Relaxed structures: amorphous Si90B10 oxynitride with 90% N

A learned potential made each cell by melting and quenching, and DFT then relaxed it at 0 K.

A cell of the glass, with its volume free (B5N51O5Si37), relaxed in r2SCAN+rVV10:
98
Lattice="10.2185 0 0 0 10.2185 0 0 0 10.2185" pbc="T T T"
N 2.817 10.104 0.023
Si 7.725 0.192 0.199
B 6.055 4.64 0.207
N 9.279 6.167 0.296
N 1.41 7.428 0.357
Si 2.894 8.382 0.406
Si 5.393 8.246 0.606
Si 8.513 7.719 0.681
N 6.861 7.337 0.81
N 6.069 9.911 0.774
N 10.197 3.453 1.046
Si 2.678 1.283 1.111
N 5.335 5.373 1.116
N 8.669 0.5 1.591
Si 9.332 4.908 1.558
N 4.037 8.144 1.798
O 1.316 1.608 1.948
Si 0.615 7.292 1.93
B 0.194 2.414 2.015
Si 5.618 0.726 2.094
Si 6.717 6.18 2.059
N 9.37 8.186 2.091
B 4.6 4.858 2.21
N 3.946 1.272 2.31
N 6.876 1.99 2.29
N 7.744 4.773 2.331
B 8.273 1.621 2.369
N 0.153 5.776 2.612
Si 9.184 9.664 2.886
N 3.576 5.505 2.962
N 9.445 2.228 3.099
Si 6.815 3.467 3.149
Si 3.342 7.216 3.058
N 1.737 7.886 3.059
N 5.202 3.98 3.204
N 6.803 7.193 3.438
N 5.452 10.052 3.596
N 0.348 10.133 3.778
Si 4.042 0.712 4.029
B 4.334 4.751 4.055
Si 6.552 8.896 4.104
N 8.03 9.81 4.183
Si 10.184 5.879 4.297
Si 1.519 9.046 4.284
Si 0.144 1.501 4.426
O 7.241 3.037 4.671
O 3.601 7.364 4.693
N 2.869 9.961 4.749
N 1.56 2.452 4.835
N 9.507 4.386 4.816
N 1.534 5.503 4.966
Si 7.503 6.823 5.022
N 9.263 7.098 5.101
Si 0.863 3.965 5.298
N 4.213 1.838 5.365
N 4.276 4.993 5.434
Si 2.974 6.136 5.61
N 6.533 8.121 5.623
Si 8.096 3.999 5.698
Si 8.224 0.26 5.833
N 7.095 5.38 5.782
N 9.519 1.461 5.935
N 1.344 8.452 5.944
Si 2.678 2.071 6.165
Si 2.723 9.449 6.426
N 6.698 0.781 6.51
Si 10.015 7.95 6.455
Si 5.35 1.885 6.626
Si 5.597 4.996 6.584
N 8.922 9.24 6.821
N 0.692 3.807 6.942
Si 5.691 8.045 7.04
N 3.993 8.511 7.101
N 2.327 0.727 7.27
Si 9.817 2.558 7.333
O 3.03 3.313 7.262
N 5.798 3.41 7.27
N 8.344 3.369 7.3
N 2.642 6.104 7.363
N 5.369 6.399 7.564
Si 1.99 4.538 7.75
Si 3.876 7.058 8.112
N 9.793 7.258 8.073
Si 6.322 0.294 8.162
N 4.771 1.03 8.163
Si 8.441 8.532 8.267
N 6.636 8.808 8.264
Si 7.121 3.013 8.432
Si 3.138 0.989 8.834
O 0.058 2.217 8.864
N 7.394 1.294 9.106
N 1.266 4.834 9.277
Si 0.397 6.405 9.432
N 6.914 4.015 9.723
N 4.137 7.698 9.654
N 8.658 9.049 9.843
N 2.523 2.327 9.922
Si 0.973 3.206 9.858

A cell of the glass, with its volume free (B4N52O6Si39), relaxed in r2SCAN+rVV10:
101
Lattice="10.332 0 0 0 10.332 0 0 0 10.332" pbc="T T T"
N 6.487 6.253 0.284
N 2.253 8.695 0.278
N 4.899 0.409 0.409
Si 1.985 5.038 0.426
B 3.625 8.236 0.43
Si 9.899 5.69 0.473
Si 5.804 7.778 0.527
Si 6.641 0.384 0.62
N 7.098 8.978 0.798
N 9.444 1.645 0.904
N 3.854 2.606 1.085
N 0.537 4.47 1.28
N 7.674 4.036 1.392
N 9.995 9.117 1.404
B 4.332 1.281 1.475
N 8.849 6.571 1.506
Si 7.356 5.609 1.639
N 4.427 7.853 1.634
Si 8.536 8.255 1.635
N 3.208 5.2 1.703
Si 1.397 8.947 1.739
Si 10.044 0.446 1.949
O 7.085 1.367 1.896
Si 8.293 2.616 1.873
N 1.414 0.336 2.069
Si 3.497 3.667 2.436
Si 3.562 6.696 2.539
N 2.063 7.6 2.665
N 4.023 0.993 2.87
Si 0.567 4.023 2.94
O 6.493 6.326 2.868
Si 2.268 1.312 3.118
N 2.01 3.027 3.113
N 9.536 3.039 3.258
N 8.186 8.331 3.339
N 9.29 0.492 3.552
O 4.535 3.808 3.709
Si 7.426 6.995 4.051
Si 1.228 7.183 4.051
N 0.678 5.531 4.158
N 4.038 6.316 4.239
N 0.441 8.7 4.311
Si 9.206 9.275 4.277
Si 9.021 1.928 4.448
Si 4.042 0.41 4.474
N 8.313 5.618 4.496
N 2.341 0.496 4.623
N 7.375 2.529 4.614
Si 4.523 4.775 5.043
N 4.483 9.269 5.179
Si 7.589 4.211 5.279
Si 1.587 9.499 5.347
Si 9.754 5.531 5.393
Si 4.015 7.644 5.35
N 2.234 7.737 5.504
N 6.831 7.744 5.469
N 6.101 5.053 5.723
N 4.836 1.309 5.765
Si 6.66 1.491 5.82
B 7.372 9.039 5.959
N 8.806 9.257 5.968
N 9.374 1.552 6.117
N 9.144 4.148 6.186
N 6.598 10.16 6.303
B 5.084 10.082 6.394
N 3.777 3.875 6.487
Si 6.281 6.586 6.587
N 10.111 6.727 6.646
N 1.104 10.087 6.846
Si 9.722 0.044 6.911
O 1.804 5.345 6.947
Si 1.497 6.92 6.887
N 4.637 7.096 6.883
Si 4.801 2.615 7.017
N 6.529 2.62 7.062
Si 9.76 2.905 7.162
N 1.157 2.694 7.468
Si 2.344 3.981 7.563
N 4.42 9.791 7.747
N 7.389 6.637 7.884
Si 1.311 1.009 8.126
Si 9.164 6.793 8.117
N 2.292 7.744 8.128
Si 3.998 8.133 8.1
N 10.014 0.488 8.601
N 4.567 2.189 8.644
Si 7.136 2.713 8.645
N 8.862 2.863 8.606
O 10.035 8.029 8.867
Si 4.201 0.521 9.083
O 6.507 4.163 9.055
N 2.52 1.076 9.331
Si 7.275 5.568 9.276
N 9.011 5.568 9.337
N 2.608 4.129 9.353
Si 1.265 7.84 9.469
N 7.291 1.203 9.561
Si 9.022 1.465 9.583
N 4.55 8.006 9.673
Si 3.323 2.652 9.777
N 1.074 6.356 10.226

A cell of the glass, with its volume free (B5N53O6Si39), relaxed in r2SCAN+rVV10:
103
Lattice="10.4918 0 0 0 10.4918 0 0 0 10.4918" pbc="T T T"
B 9.072 3.099 0.18
N 10.327 3.886 0.35
Si 3.862 4.89 0.277
N 7.499 5.704 0.479
N 1.043 9.405 0.489
N 4.092 1.061 0.566
Si 6.6 4.141 0.696
N 2.864 3.572 0.896
N 7.857 3.012 0.965
N 8.388 9.179 1.032
Si 5.287 10.352 0.956
Si 1.23 4.138 1.322
Si 10.056 8.728 1.271
N 1.689 5.752 1.37
N 4.207 6.156 1.377
N 9.89 6.998 1.501
Si 3.161 2.088 1.701
N 5.665 8.828 1.815
N 1.548 1.416 1.877
Si 8.461 6.034 1.901
O 6.292 0.654 1.956
B 0.768 6.637 1.953
Si 5.305 7.197 2.143
Si 1.429 10.229 2.072
O 5.772 4.105 2.159
Si 7.31 8.878 2.355
B 0.4 2.155 2.507
N 9.572 1.765 2.62
Si 8.354 2.898 2.64
Si 2.919 6.211 2.742
N 0.003 9.524 2.704
N 7.285 7.113 2.785
N 0.872 3.503 2.898
N 8.677 4.675 2.943
N 1.42 7.209 3.108
N 4.082 2.099 3.24
N 2.617 10.071 3.383
Si 5.483 3.201 3.501
N 4.306 7.163 3.499
Si 6.661 0.693 3.57
N 6.99 2.354 3.68
N 7.827 9.92 3.672
N 2.821 4.916 3.968
Si 9.488 9.663 4.052
Si 3.78 0.662 4.211
Si 1.339 4.153 4.387
Si 0.436 7.157 4.51
N 9.311 7.903 4.51
N 5.374 0.096 4.612
Si 9.139 4.738 4.623
Si 7.683 7.123 4.594
B 4.913 7.176 4.733
Si 1.668 10.016 4.843
N 0.201 5.47 4.881
N 0.086 0.226 4.967
N 5.287 4.142 4.952
N 9.248 3.116 5.138
N 6.203 7.827 5.058
Si 3.825 4.98 5.323
N 7.775 5.558 5.382
N 1.49 8.35 5.529
Si 10.401 1.853 5.588
N 2.813 0.522 5.693
N 1.355 2.835 5.69
N 4.161 6.559 5.791
Si 5.621 9.255 5.751
Si 6.549 4.49 6.101
B 8.492 2.658 6.275
Si 3.032 7.611 6.382
O 7.278 3.123 6.637
N 4.102 8.921 6.554
N 2.991 4.642 6.73
N 9.277 1.609 6.9
N 6.691 9.58 7.022
Si 2.184 3.246 7.208
Si 0.808 8.436 7.249
N 9.704 8.703 7.239
Si 3.265 10.259 7.18
O 5.753 4.892 7.479
N 1.852 7.061 7.553
Si 8.209 9.016 7.737
N 1.803 9.692 7.98
Si 2.211 5.501 8.071
N 4.437 0.453 8.242
N 1.103 4.155 8.237
N 3.616 2.843 8.284
Si 6.03 10.378 8.408
Si 4.605 4.293 8.504
Si 9.101 1.28 8.557
N 9.325 5.586 8.67
N 7.856 0.072 8.835
Si 10.136 4.184 9.099
N 7.805 7.949 9.098
N 9.025 2.804 9.241
N 3.483 5.452 9.19
O 10.211 0.356 9.258
Si 3.649 1.517 9.393
O 2.063 1.199 9.511
Si 8.223 6.36 9.532
Si 1.202 10.321 9.487
N 5.909 9.77 10.003
N 5.318 4.065 10.094
Si 7.554 9.325 10.096
